Relaxed structures from a DFT study of Si on Hf's site next to interstitial Cu in HfO2 (P21/c)

They can include metastable forms and reference structures, such as a clean host or a free molecule. Learned potentials proposed many of the starting structures, and made any amorphous part.

A periodic cell (CuHf47O96Si, charge +3), relaxed in r2SCAN:
145
Lattice="-4.2421 10.3633 -5.2226 4.2421 10.3633 5.2226 11.0983 -5.1817 -5.2226" pbc="T T T"
Hf 7.734 7.537 -8.916
Si 7.787 2.354 -8.225
O 6.196 6.305 -7.937
O 6.848 3.731 -7.743
O 6.673 9.064 -7.71
O 3.361 6.904 -7.016
O 8.489 6.874 -7.042
O 8.507 1.773 -6.857
Hf 0.188 7.98 -6.821
Hf 5.07 2.797 -6.728
Hf 5.102 7.963 -6.73
Hf 2.223 5.382 -6.295
Hf 7.339 5.37 -6.303
Hf 2.247 10.601 -6.319
Hf 7.298 10.568 -6.298
Hf 7.3 0.126 -6.246
O 9.091 4.316 -6.077
O 9.044 -0.847 -6.01
O 3.918 4.295 -6.016
O 8.979 9.434 -6.003
O 3.936 9.501 -6.047
O -1.269 9.356 -5.949
O 10.674 11.53 -5.55
O 5.738 1.305 -5.368
O 10.844 -3.842 -5.34
O 10.866 1.335 -5.301
O 0.622 6.526 -5.323
O 5.749 6.498 -5.336
O 10.851 6.52 -5.335
O 0.593 11.661 -5.328
O 5.734 11.701 -5.318
O 6.236 3.833 -5.134
O 1.106 9.044 -5.145
O 6.216 9.022 -5.103
O 2.93 6.035 -4.395
O 8.061 6.036 -4.433
O -2.174 11.202 -4.43
O 2.932 11.243 -4.407
O 8.05 11.242 -4.405
O 8.022 0.803 -4.347
Hf 9.78 10.187 -4.166
Hf 9.811 15.241 -4.187
Hf 9.782 -0.231 -4.096
Hf 4.677 4.968 -4.121
Hf 9.784 4.971 -4.133
Hf 4.671 10.159 -4.127
Hf -0.41 10.265 -4.128
Hf 6.894 2.373 -3.702
Hf 12.002 2.362 -3.67
Hf 1.775 7.56 -3.707
Hf 6.886 7.56 -3.706
Hf 11.971 7.566 -3.687
Hf 6.87 12.742 -3.695
Hf 1.79 12.763 -3.694
O 8.647 -1.788 -3.438
O 3.482 3.449 -3.42
O 8.611 3.448 -3.441
O -1.896 8.568 -3.442
O 8.594 8.645 -3.421
O 3.463 8.651 -3.434
O -1.638 13.798 -3.436
O 8.63 13.815 -3.379
O 3.467 13.867 -3.372
O 10.648 11.702 -2.798
O 10.4 1.235 -2.704
O 5.31 1.258 -2.727
O 5.292 6.448 -2.729
O 10.418 6.441 -2.73
O 0.139 6.463 -2.721
O 0.209 11.646 -2.723
O 5.296 11.651 -2.707
O 5.315 16.812 -2.721
O 5.867 -1.235 -2.53
O 0.679 3.934 -2.506
O 5.799 3.935 -2.508
O 10.908 3.925 -2.506
O 0.58 9.13 -2.547
O 5.782 9.118 -2.507
O 10.878 9.136 -2.496
O 0.642 14.294 -2.504
O 5.795 14.298 -2.475
O 2.524 1.657 -1.812
O 12.702 1.712 -1.813
O 7.608 1.767 -1.783
O 2.453 6.939 -1.797
O 7.609 6.893 -1.805
O 12.725 6.926 -1.801
O 7.653 12.049 -1.812
O 2.488 12.142 -1.774
Hf -0.902 2.825 -1.515
Hf 4.228 2.797 -1.546
Hf 9.348 2.814 -1.517
Hf 4.214 7.989 -1.541
Hf 9.317 7.98 -1.537
Hf -0.936 13.159 -1.519
Hf 4.201 13.214 -1.491
O 2.463 17.376 -1.542
Hf -0.777 7.98 -1.428
Hf 1.228 0.236 -1.112
Hf 1.342 5.382 -1.07
Hf 6.435 5.4 -1.084
Hf 11.559 5.39 -1.093
Hf 1.335 10.613 -1.079
Hf 6.43 10.581 -1.097
Hf 1.177 15.705 -1.114
O 3.053 4.31 -0.829
O 8.158 4.322 -0.789
O 13.249 4.279 -0.827
O 3.044 9.525 -0.831
O 8.144 9.469 -0.784
O 2.987 14.777 -0.712
O 4.87 6.522 -0.135
O 9.993 6.508 -0.11
O 4.874 11.716 -0.109
O 0.229 19.368 0.008
O 0.25 3.842 0.113
O 5.362 3.827 0.105
O 10.476 3.844 0.121
O 0.286 9.031 0.111
O 5.352 9.028 0.09
O 10.485 9.009 0.106
O 0.252 14.213 0.112
O 5.324 14.229 0.144
Cu 2.285 18.233 0.081
O 2.077 6.033 0.811
O 12.329 6.01 0.796
O 7.184 11.223 0.801
O 2.067 11.262 0.809
O 7.177 6.077 0.871
O 1.767 16.763 1
Hf 3.787 4.955 1.067
Hf 8.904 4.974 1.079
Hf 3.77 10.154 1.074
Hf 8.904 10.152 1.075
Hf 3.826 15.318 1.13
Hf 11.185 7.517 1.487
Hf 5.988 7.618 1.48
Hf 6.017 12.716 1.528
O 2.626 8.624 1.779
O 2.552 13.933 1.838
O 7.74 8.646 1.871
O 4.526 6.447 2.441
O 4.404 11.643 2.501
O 4.942 9.129 2.676
Hf 3.351 7.957 3.689

A periodic cell (CuHf47O96Si, charge +2, net moment 1 μB), relaxed in r2SCAN:
145
Lattice="-4.2421 10.3633 -5.2226 4.2421 10.3633 5.2226 11.0983 -5.1817 -5.2226" pbc="T T T"
Hf 7.736 7.534 -8.918
Si 7.851 2.328 -8.237
O 6.198 6.303 -7.94
O 6.867 3.722 -7.757
O 6.671 9.064 -7.71
O 3.362 6.899 -7.015
O 8.488 6.879 -7.036
O 8.511 1.765 -6.828
Hf 0.131 7.978 -6.808
Hf 5.091 2.797 -6.74
Hf 5.098 7.963 -6.731
Hf 2.212 5.382 -6.292
Hf 7.346 5.365 -6.307
Hf 2.226 10.591 -6.312
Hf 7.305 10.566 -6.296
Hf 7.3 0.128 -6.247
O 9.044 -0.854 -6.011
O 3.922 4.295 -6.025
O 9.09 4.324 -6.041
O -1.23 9.44 -6.009
O 8.987 9.44 -6.009
O 3.93 9.497 -6.043
O 10.679 11.545 -5.543
O 5.741 1.308 -5.364
O 10.846 -3.844 -5.344
O 10.862 1.336 -5.301
O 0.618 6.525 -5.324
O 5.754 6.499 -5.341
O 10.85 6.518 -5.333
O 0.59 11.664 -5.324
O 5.737 11.697 -5.316
O 6.242 3.831 -5.139
O 1.104 9.035 -5.131
O 6.217 9.023 -5.104
O 2.936 6.039 -4.399
O 8.057 6.034 -4.425
O -2.187 11.197 -4.422
O 2.931 11.239 -4.404
O 8.057 11.239 -4.404
O 8.018 0.794 -4.339
Hf 9.801 10.194 -4.164
Hf 9.825 15.24 -4.189
Hf 9.782 -0.234 -4.098
Hf 4.678 4.968 -4.131
Hf 9.781 4.968 -4.124
Hf -0.442 10.215 -4.128
Hf 4.667 10.157 -4.127
Hf 6.891 2.366 -3.699
Hf 11.998 2.362 -3.674
Hf 1.772 7.557 -3.706
Hf 6.891 7.563 -3.708
Hf 11.972 7.56 -3.69
Hf 6.876 12.738 -3.691
Hf 1.773 12.751 -3.697
O 8.642 -1.789 -3.435
O 8.608 3.439 -3.435
O 3.484 3.456 -3.427
O -1.841 8.565 -3.369
O 3.469 8.646 -3.434
O 8.602 8.647 -3.425
O -1.636 13.796 -3.438
O 8.637 13.814 -3.386
O 3.464 13.859 -3.378
O 10.663 11.7 -2.788
O 10.399 1.232 -2.704
O 5.303 1.257 -2.725
O 5.298 6.447 -2.733
O 10.418 6.441 -2.724
O 0.153 6.468 -2.711
O 0.197 11.634 -2.727
O 5.3 11.647 -2.707
O 5.311 16.804 -2.719
O 5.849 -1.243 -2.52
O 0.663 3.947 -2.508
O 5.801 3.932 -2.513
O 10.905 3.922 -2.5
O 0.609 9.13 -2.534
O 5.788 9.119 -2.508
O 10.883 9.132 -2.493
O 0.647 14.3 -2.503
O 5.793 14.291 -2.472
O 2.502 1.711 -1.808
O 12.699 1.717 -1.812
O 7.602 1.756 -1.779
O 2.465 6.936 -1.795
O 7.611 6.899 -1.806
O 12.725 6.92 -1.799
O 2.482 12.139 -1.777
O 7.66 12.053 -1.812
O 2.467 17.342 -1.666
Hf -0.898 2.818 -1.517
Hf 4.225 2.799 -1.542
Hf 9.344 2.805 -1.514
Hf 4.22 7.989 -1.539
Hf 9.32 7.984 -1.536
Hf -0.925 13.161 -1.52
Hf 4.192 13.221 -1.489
Hf -0.785 7.998 -1.436
Hf 1.258 0.24 -1.125
Hf 1.335 5.388 -1.075
Hf 6.438 5.399 -1.091
Hf 11.56 5.391 -1.086
Hf 1.334 10.609 -1.081
Hf 6.431 10.585 -1.094
Hf 1.192 15.734 -1.113
O 3.054 4.32 -0.833
O 8.162 4.318 -0.798
O 13.251 4.279 -0.824
O 3.049 9.525 -0.834
O 8.152 9.485 -0.797
O 2.981 14.769 -0.719
O 4.872 6.517 -0.138
O 9.992 6.507 -0.108
O 4.872 11.723 -0.114
Cu 2.178 18.271 0.02
O 0.241 19.374 -0.008
O 0.251 3.841 0.114
O 5.361 3.827 0.102
O 10.475 3.84 0.125
O 0.288 9.035 0.117
O 5.357 9.028 0.088
O 10.482 9.008 0.11
O 0.249 14.207 0.11
O 5.307 14.243 0.146
O 2.07 6.032 0.813
O 12.329 6.009 0.802
O 7.179 6.061 0.839
O 7.176 11.228 0.809
O 2.069 11.257 0.809
O 1.789 16.69 1.03
Hf 3.784 4.956 1.066
Hf 8.902 4.968 1.081
Hf 8.898 10.15 1.078
Hf 3.779 10.15 1.071
Hf 3.768 15.352 1.132
Hf 11.172 7.514 1.499
Hf 6.001 7.592 1.489
Hf 6.007 12.74 1.521
O 2.619 8.63 1.776
O 7.748 8.634 1.828
O 2.556 13.905 1.835
O 4.489 6.448 2.435
O 4.408 11.644 2.492
O 4.942 9.129 2.669
Hf 3.352 7.961 3.68

A periodic cell (CuHf47O96Si, charge +1), relaxed in r2SCAN:
145
Lattice="-4.2421 10.3633 -5.2226 4.2421 10.3633 5.2226 11.0983 -5.1817 -5.2226" pbc="T T T"
Hf 7.739 7.535 -8.924
Si 7.932 2.324 -8.283
O 6.193 6.315 -7.944
O 6.9 3.733 -7.78
O 6.669 9.063 -7.713
O 3.365 6.896 -7.014
O 8.492 6.882 -7.037
O 8.532 1.764 -6.836
Hf 5.12 2.802 -6.761
Hf 0.041 7.979 -6.76
Hf 5.091 7.964 -6.735
Hf 7.31 0.144 -6.263
Hf 2.2 5.383 -6.292
Hf 7.355 5.362 -6.317
Hf 2.202 10.579 -6.306
Hf 7.309 10.561 -6.296
O 9.048 -0.854 -6.017
O 3.933 4.296 -6.04
O 9.093 4.328 -6.013
O 8.995 9.443 -6.016
O -1.209 9.481 -6.028
O 3.922 9.492 -6.038
O 10.687 11.558 -5.531
O 5.746 1.312 -5.376
O 10.847 -3.826 -5.348
O 10.866 1.333 -5.293
O 0.615 6.522 -5.313
O 5.762 6.5 -5.35
O 10.853 6.516 -5.331
O 0.595 11.67 -5.327
O 5.742 11.695 -5.317
O 6.251 3.831 -5.149
O 1.098 9.027 -5.106
O 6.219 9.025 -5.109
O 8.025 0.801 -4.351
O 2.945 6.041 -4.407
O 8.058 6.036 -4.422
O -2.201 11.188 -4.419
O 2.934 11.236 -4.404
O 8.066 11.24 -4.409
Hf 9.82 10.199 -4.165
Hf 9.796 15.274 -4.193
Hf 9.781 -0.237 -4.102
Hf 4.682 4.967 -4.145
Hf 9.779 4.967 -4.117
Hf -0.479 10.15 -4.119
Hf 4.666 10.155 -4.129
Hf 6.889 2.361 -3.703
Hf 11.992 2.358 -3.676
Hf 1.773 7.551 -3.699
Hf 6.897 7.566 -3.713
Hf 11.98 7.556 -3.693
Hf 1.759 12.738 -3.702
Hf 6.882 12.737 -3.692
O 8.625 -1.778 -3.429
O 8.604 3.436 -3.431
O 3.491 3.461 -3.436
O 3.48 8.64 -3.433
O 8.607 8.653 -3.428
O -1.63 13.793 -3.443
O 8.643 13.82 -3.395
O 3.463 13.851 -3.388
O -1.741 8.568 -3.301
O 10.703 11.703 -2.806
O 10.397 1.228 -2.703
O 5.301 1.256 -2.732
O 5.307 6.446 -2.741
O 10.415 6.444 -2.721
O 0.18 6.464 -2.692
O 0.188 11.618 -2.731
O 5.311 11.644 -2.711
O 5.301 16.796 -2.708
O 5.817 -1.256 -2.5
O 5.806 3.928 -2.522
O 10.895 3.92 -2.495
O 0.66 3.952 -2.506
O 0.657 9.124 -2.508
O 5.797 9.121 -2.513
O 10.887 9.132 -2.491
O 0.654 14.301 -2.502
O 5.797 14.285 -2.476
O 7.597 1.74 -1.783
O 12.697 1.716 -1.814
O 2.495 1.751 -1.808
O 2.487 6.927 -1.791
O 7.616 6.903 -1.813
O 12.722 6.918 -1.796
O 2.483 12.132 -1.784
O 7.679 12.053 -1.821
O 2.487 17.292 -1.749
Hf -0.893 2.817 -1.523
Hf 4.231 2.801 -1.539
Hf 9.337 2.798 -1.513
Hf 4.231 7.991 -1.54
Hf 9.322 7.993 -1.535
Hf -0.912 13.161 -1.523
Hf 4.193 13.221 -1.493
Hf -0.774 8.011 -1.433
Hf 1.291 0.25 -1.138
Hf 1.337 5.389 -1.077
Hf 6.443 5.398 -1.101
Hf 11.544 5.398 -1.085
Hf 1.338 10.607 -1.083
Hf 6.438 10.591 -1.096
Hf 1.222 15.754 -1.105
O 3.061 4.324 -0.833
O 8.165 4.315 -0.807
O 13.216 4.28 -0.827
O 3.058 9.524 -0.834
O 8.154 9.49 -0.799
O 2.989 14.748 -0.734
O 4.876 6.514 -0.142
O 9.977 6.517 -0.102
O 4.872 11.723 -0.12
O 0.176 19.45 -0.056
Cu 1.719 18.3 -0.037
O 0.255 3.848 0.117
O 5.366 3.83 0.099
O 10.469 3.841 0.129
O 0.293 9.039 0.132
O 5.366 9.029 0.08
O 10.481 9.018 0.115
O 0.25 14.202 0.11
O 5.313 14.246 0.135
O 2.073 6.033 0.816
O 12.308 6.025 0.805
O 7.183 6.053 0.81
O 7.174 11.237 0.809
O 2.074 11.25 0.81
Hf 3.788 4.957 1.068
Hf 8.898 4.966 1.088
Hf 3.792 10.15 1.067
Hf 8.891 10.145 1.086
Hf 3.723 15.384 1.132
O 1.886 16.578 1.051
Hf 11.137 7.528 1.519
Hf 6.008 7.572 1.489
Hf 6.001 12.764 1.512
O 2.615 8.633 1.773
O 7.741 8.633 1.812
O 2.574 13.867 1.823
O 4.468 6.45 2.433
O 4.418 11.643 2.484
O 4.946 9.129 2.655
Hf 3.339 7.97 3.663
